Relaxed point defects in Bi2O3 (P-421c)

Each is one defect in a periodic cell, named by the atoms that it adds and removes. Nearby atoms may have rearranged, and its site needn't be the most stable one. Unless it was free, the lattice is the bulk crystal's, which may come from another functional.

Bi in place of one O atom (Bi25O35, charge +3), loosely relaxed in r2SCAN:
60
Lattice="0 7.8512 5.6358 7.8512 0 5.6358 7.8512 7.8512 -5.6358" pbc="T T T"
Bi 7.961 8.222 -3.598
O 6.664 6.582 -2.775
O 9.209 9.415 -2.351
O 11.847 7.959 -2.276
Bi 5.964 4.171 -1.468
Bi 9.871 11.438 -1.345
Bi 10.133 7.633 -1.091
Bi 5.687 7.991 -1.115
O 7.84 11.613 -0.665
O 10.651 5.557 -0.265
O 2.006 2.72 0.235
O 5.623 5.52 0.154
O 10.277 10.218 0.292
O 3.811 7.872 0.527
O 12.091 7.899 0.551
Bi 7.761 13.246 1.011
Bi 7.72 5.845 1.288
Bi 3.962 2.011 1.386
Bi 3.713 5.932 1.405
Bi 4.017 9.748 1.533
Bi 8.052 9.675 1.5
Bi 11.528 13.948 1.465
Bi 11.733 6.014 1.56
Bi 12.075 9.76 1.602
O 7.773 3.975 2.257
O 7.936 11.631 2.298
O 6.036 1.592 2.427
O 1.688 6.325 2.539
O 9.6 6.402 2.484
O 6.149 9.322 2.532
O 9.554 14.49 2.633
O 14.116 9.405 2.881
O 6.47 6.325 2.999
O 9.304 9.483 3.177
O 3.878 7.826 3.293
O 11.774 7.826 3.366
Bi 9.767 3.776 4.015
Bi 5.876 4.443 4.056
Bi 5.92 0.378 4.169
Bi 1.962 7.671 4.199
Bi 9.768 11.556 4.211
Bi 13.672 11.816 4.249
Bi 9.857 7.562 4.291
Bi 5.734 8.077 4.301
O 7.847 4.285 4.857
O 7.854 11.823 5.113
O 5.12 10.297 5.246
O 10.461 5.548 5.253
O 12.997 10.089 5.347
O 2.32 5.452 5.538
O 5.515 5.84 5.656
O 5.681 2.75 5.806
O 10.053 10.416 5.983
O 3.698 7.976 6.1
O 13.521 12.852 6.078
Bi 7.732 3.192 6.738
Bi 7.977 9.934 6.921
Bi 7.571 6.214 7.092
O 9.161 9.472 8.676
O 6.471 6.32 8.92

Bi in place of one O atom (Bi25O35, charge +5), relaxed in r2SCAN:
60
Lattice="0 7.8512 5.6358 7.8512 0 5.6358 7.8512 7.8512 -5.6358" pbc="T T T"
Bi 8.339 8.801 -4.02
O 9.148 7.062 -3.016
O 5.973 6.017 -2.878
O 9.36 10.017 -2.686
O 11.719 8.024 -2.24
Bi 5.799 7.753 -1.39
Bi 13.583 8.017 -1.224
Bi 9.957 7.812 -1.085
Bi 9.966 11.653 -1.04
O 5.333 9.905 -0.475
O 7.911 11.685 -0.489
O 10.297 5.79 -0.382
O 2.391 2.662 0.211
O 5.64 5.4 0.158
O 4.027 7.781 0.451
O 11.889 7.829 0.531
O 10.218 10.406 0.64
Bi 1.262 4.195 1.205
Bi 7.436 13.425 1.159
Bi 7.687 5.82 1.29
Bi 4.201 9.738 1.334
Bi 4.224 1.921 1.458
Bi 11.651 5.914 1.489
Bi 4.117 5.999 1.576
Bi 12.17 9.693 1.571
Bi 8.112 9.775 1.587
Bi 11.414 13.97 1.572
O 7.832 3.917 2.272
O 7.88 11.747 2.377
O 14.262 9.018 2.52
O 6.146 9.417 2.638
O 9.45 6.182 2.776
O 6.156 6.252 2.779
O 3.844 7.804 3.244
O 13.825 13.923 3.181
O 11.74 7.755 3.276
O 9.155 9.48 3.41
Bi 9.713 3.799 3.728
Bi 9.775 11.678 4.147
Bi 13.891 11.685 4.123
Bi 5.97 11.828 4.122
Bi 1.92 7.795 4.157
Bi 5.731 8.039 4.225
Bi 5.921 4.172 4.355
Bi 9.917 7.545 4.378
O 7.957 4.004 5.007
O 7.879 11.879 5.119
O 5.308 2.276 5.313
O 5.562 10.048 5.453
O 10.316 5.424 5.59
O 2.164 5.726 5.626
O 13.342 12.753 5.888
O 5.414 5.392 6.026
O 10.171 10.686 6
O 3.862 7.93 6.149
Bi 8.153 10.021 6.725
Bi 7.08 6.809 7.23
O 6.354 8.743 8.026
O 9.02 6.489 8.271
O 9.322 9.597 8.554

Bi in place of one O atom (Bi25O35, charge -1), loosely relaxed in r2SCAN:
60
Lattice="0 7.8512 5.6358 7.8512 0 5.6358 7.8512 7.8512 -5.6358" pbc="T T T"
Bi 8.377 9.22 -4.238
O 9.368 9.426 -2.385
O 6.694 6.132 -2.338
O 11.794 7.77 -2.312
Bi 5.987 4.075 -1.505
Bi 5.858 7.947 -1.395
Bi 9.953 7.492 -1.279
Bi 9.629 11.673 -1.338
O 7.743 11.859 -0.35
O 5.443 10.108 -0.151
O 10.301 5.439 -0.104
O 2.255 2.377 0.169
O 5.562 5.336 0.223
O 10.034 10.565 0.432
O 3.907 7.827 0.531
O 11.598 7.806 0.497
Bi 7.701 5.83 1.204
Bi 11.898 9.77 1.337
Bi 7.955 9.858 1.347
Bi 3.755 5.925 1.437
Bi 7.769 13.607 1.42
Bi 4.182 1.949 1.48
Bi 4.082 9.697 1.508
Bi 11.507 5.979 1.608
O 7.837 3.987 2.23
O 14.071 8.933 2.411
O 7.78 11.693 2.386
O 6.167 1.517 2.547
O 9.458 6.447 2.559
O 6.141 9.35 2.581
O 1.679 6.385 2.679
O 9.697 13.997 2.69
O 6.406 6.278 2.871
O 9.275 9.465 3.031
O 3.949 7.874 3.317
O 11.781 7.69 3.364
Bi 5.938 4.276 3.948
Bi 9.762 11.547 4.116
Bi 9.674 3.722 4.165
Bi 5.797 0.314 4.276
Bi 2.089 7.731 4.322
Bi 9.865 7.7 4.296
Bi 5.844 7.968 4.285
Bi 13.481 12.058 4.514
O 7.75 3.929 4.953
O 4.895 2.319 5.058
O 7.866 11.743 5.117
O 2.473 5.645 5.417
O 5.53 5.79 5.438
O 10.225 5.568 5.48
O 5.457 10.131 5.458
O 10.126 10.176 5.759
O 3.893 7.928 6.163
O 13.528 13.436 6.174
Bi 8.028 9.919 6.898
Bi 7.782 6.36 7.016
Bi 3.888 5.992 7.054
Bi 6.847 3.682 7.443
O 6.344 6.421 8.63
O 9.305 9.523 8.621

Bi in place of one O atom (Bi25O35, charge -3), loosely relaxed in r2SCAN:
60
Lattice="0 7.8512 5.6358 7.8512 0 5.6358 7.8512 7.8512 -5.6358" pbc="T T T"
Bi 8.205 9.006 -4.213
O 6.588 6.124 -2.487
O 9.312 9.273 -2.401
O 11.808 7.793 -2.25
Bi 5.998 4.151 -1.51
Bi 5.877 7.883 -1.289
Bi 9.972 7.467 -1.227
Bi 9.865 11.499 -1.227
O 7.882 11.559 -0.372
O 5.34 10.086 -0.284
O 2.335 2.169 -0.114
O 10.447 5.423 -0.106
O 5.593 5.518 0.16
O 3.96 7.841 0.511
O 11.79 7.837 0.561
O 10.131 10.357 0.61
Bi 7.713 5.895 1.24
Bi 8.015 9.799 1.348
Bi 7.811 13.503 1.317
Bi 4.051 1.959 1.424
Bi 3.713 5.947 1.427
Bi 4.073 9.747 1.44
Bi 11.683 13.805 1.42
Bi 12.061 9.773 1.541
Bi 11.649 5.962 1.593
O 7.822 4.057 2.288
O 7.808 11.632 2.419
O 9.536 6.473 2.525
O 14.123 8.911 2.483
O 6.089 9.36 2.527
O 6.063 1.65 2.623
O 9.666 14.024 2.716
O 6.418 6.327 2.916
O 9.188 9.416 3.172
O 3.895 7.947 3.305
O 11.819 7.775 3.393
Bi 9.656 3.688 4.063
Bi 5.964 4.23 4.055
Bi 9.788 11.523 4.128
Bi 1.987 7.851 4.216
Bi 5.795 8.011 4.238
Bi 5.798 0.375 4.327
Bi 9.894 7.64 4.306
Bi 13.483 12.009 4.303
O 7.802 3.907 5.047
O 7.873 11.927 5.14
O 5.05 2.456 5.281
O 10.459 5.461 5.328
O 2.376 5.576 5.502
O 5.496 5.781 5.49
O 5.501 10.221 5.571
O 10.045 10.186 5.811
O 13.537 13.282 6.064
O 3.922 7.903 6.185
Bi 7.611 6.656 6.918
Bi 7.858 9.994 6.855
Bi 7.652 3.896 7.63
O 9.558 6.752 7.961
O 9.11 9.544 8.626
O 6.49 6.511 8.736

Bi in place of one O atom (Bi25O35, charge +2, atomic moments summing to 0.8 μB), relaxed in r2SCAN:
60
Lattice="0 7.8512 5.6358 7.8512 0 5.6358 7.8512 7.8512 -5.6358" pbc="T T T"
Bi 8.333 9.204 -4.173
O 6.675 6.228 -2.385
O 9.428 9.499 -2.416
O 11.829 7.815 -2.265
Bi 5.984 4.135 -1.525
Bi 9.976 7.531 -1.263
Bi 5.828 8.038 -1.34
Bi 9.804 11.63 -1.334
O 7.808 11.731 -0.637
O 10.429 5.462 -0.213
O 5.274 10.208 -0.217
O 13.068 10.299 -0.056
O 2.214 2.255 0.131
O 5.571 5.334 0.226
O 10.077 10.452 0.383
O 3.86 7.863 0.491
O 11.636 7.808 0.555
Bi 7.693 5.848 1.171
Bi 7.977 9.855 1.333
Bi 4.151 1.915 1.438
Bi 3.739 5.96 1.408
Bi 7.803 13.668 1.445
Bi 11.658 13.81 1.446
Bi 4.016 9.73 1.485
Bi 11.515 5.923 1.587
Bi 11.719 9.623 1.64
O 7.808 4.007 2.228
O 7.864 11.71 2.335
O 9.475 6.417 2.509
O 6.13 1.568 2.62
O 14.039 9.214 2.556
O 6.153 9.357 2.571
O 1.72 6.328 2.712
O 9.697 14.069 2.669
O 6.432 6.283 2.879
O 9.375 9.42 2.934
O 3.938 7.867 3.32
O 11.775 7.712 3.359
Bi 5.902 4.333 3.723
Bi 9.743 11.556 4.133
Bi 9.629 3.664 4.199
Bi 5.828 0.327 4.323
Bi 9.83 7.633 4.258
Bi 5.825 8.078 4.258
Bi 2.098 7.746 4.368
Bi 13.645 12.097 4.46
O 7.627 3.854 4.896
O 7.861 11.785 5.098
O 5.399 10.114 5.375
O 2.403 5.618 5.502
O 10.161 5.554 5.492
O 5.557 5.455 5.554
O 10.043 10.233 5.823
O 13.502 13.303 6.144
O 3.922 7.864 6.153
Bi 6.552 3.618 6.855
Bi 8.007 9.928 6.921
Bi 7.838 6.432 7.151
O 9.254 9.509 8.64
O 6.584 6.389 8.862

Bi in place of one O atom (Bi25O35, charge +4, atomic moments summing to 0.7 μB), relaxed in r2SCAN:
60
Lattice="0 7.8512 5.6358 7.8512 0 5.6358 7.8512 7.8512 -5.6358" pbc="T T T"
Bi 8.32 8.865 -4.031
O 9.127 7.078 -3.061
O 5.968 6.028 -2.893
O 9.36 9.935 -2.593
O 11.713 8.006 -2.258
Bi 5.789 7.757 -1.385
Bi 13.591 8 -1.272
Bi 9.939 7.803 -1.123
Bi 10.005 11.63 -1.014
O 5.365 9.911 -0.45
O 7.928 11.71 -0.524
O 10.298 5.77 -0.406
O 5.646 5.401 0.15
O 2.356 2.614 0.229
O 3.997 7.817 0.441
O 11.884 7.82 0.525
O 10.205 10.396 0.691
Bi 7.44 13.44 1.146
Bi 7.697 5.808 1.301
Bi 4.189 9.759 1.34
Bi 4.192 1.926 1.445
Bi 1.378 4.252 1.397
Bi 11.646 5.908 1.475
Bi 11.404 13.962 1.544
Bi 4.118 6.016 1.566
Bi 12.172 9.68 1.556
Bi 8.094 9.768 1.589
O 7.816 3.91 2.274
O 7.87 11.754 2.355
O 14.252 9.026 2.541
O 6.142 9.423 2.653
O 9.457 6.185 2.771
O 6.18 6.258 2.794
O 13.83 13.904 3.165
O 3.847 7.837 3.253
O 11.732 7.751 3.281
O 9.114 9.47 3.416
Bi 9.713 3.821 3.833
Bi 9.768 11.655 4.139
Bi 13.901 11.681 4.104
Bi 5.969 11.831 4.118
Bi 1.919 7.829 4.157
Bi 5.73 8.041 4.242
Bi 5.971 4.154 4.345
Bi 9.916 7.529 4.398
O 7.975 4.04 5.064
O 7.878 11.864 5.108
O 5.297 2.259 5.298
O 5.541 10.061 5.449
O 10.342 5.45 5.563
O 2.146 5.726 5.607
O 13.344 12.762 5.867
O 5.342 5.405 5.97
O 10.172 10.657 5.981
O 3.868 7.924 6.134
Bi 8.15 10 6.762
Bi 7.094 6.71 7.175
O 6.366 8.707 8
O 9.05 6.582 8.218
O 9.344 9.617 8.566

Bi in place of one O atom (Bi25O35, charge -2, atomic moments summing to 0.7 μB), loosely relaxed in r2SCAN:
60
Lattice="0 7.8512 5.6358 7.8512 0 5.6358 7.8512 7.8512 -5.6358" pbc="T T T"
Bi 8.219 9.062 -4.224
O 6.596 6.119 -2.459
O 9.289 9.273 -2.385
O 11.814 7.766 -2.253
Bi 5.983 4.147 -1.496
Bi 5.871 7.897 -1.324
Bi 9.976 7.45 -1.234
Bi 9.872 11.505 -1.23
O 7.83 11.645 -0.43
O 5.349 10.11 -0.274
O 2.345 2.168 -0.115
O 10.481 5.401 -0.137
O 5.602 5.485 0.184
O 3.99 7.836 0.502
O 11.758 7.853 0.566
O 10.094 10.382 0.617
Bi 7.696 5.894 1.258
Bi 7.8 13.523 1.338
Bi 4.06 1.949 1.431
Bi 3.702 5.949 1.433
Bi 4.072 9.731 1.441
Bi 7.992 9.795 1.377
Bi 11.658 13.802 1.409
Bi 12.059 9.762 1.528
Bi 11.619 5.978 1.594
O 7.814 4.041 2.264
O 14.106 8.891 2.429
O 7.816 11.649 2.395
O 9.526 6.485 2.519
O 6.087 9.378 2.546
O 6.066 1.619 2.615
O 9.656 14.038 2.696
O 6.425 6.322 2.932
O 9.114 9.414 3.2
O 3.899 7.95 3.303
O 11.807 7.798 3.377
Bi 9.667 3.688 4.071
Bi 5.957 4.236 4.057
Bi 9.75 11.486 4.12
Bi 1.985 7.853 4.198
Bi 5.796 0.368 4.329
Bi 9.9 7.634 4.322
Bi 5.792 8.021 4.251
Bi 13.589 12.02 4.35
O 7.804 3.929 5.045
O 7.875 11.861 5.121
O 5.052 2.443 5.284
O 10.464 5.484 5.316
O 2.358 5.582 5.49
O 5.493 5.768 5.51
O 5.491 10.197 5.555
O 10.043 10.151 5.792
O 13.538 13.297 6.087
O 3.897 7.887 6.19
Bi 7.605 6.6 6.927
Bi 7.876 9.989 6.861
Bi 7.782 3.913 7.654
O 9.564 6.796 7.927
O 9.127 9.565 8.626
O 6.558 6.495 8.786
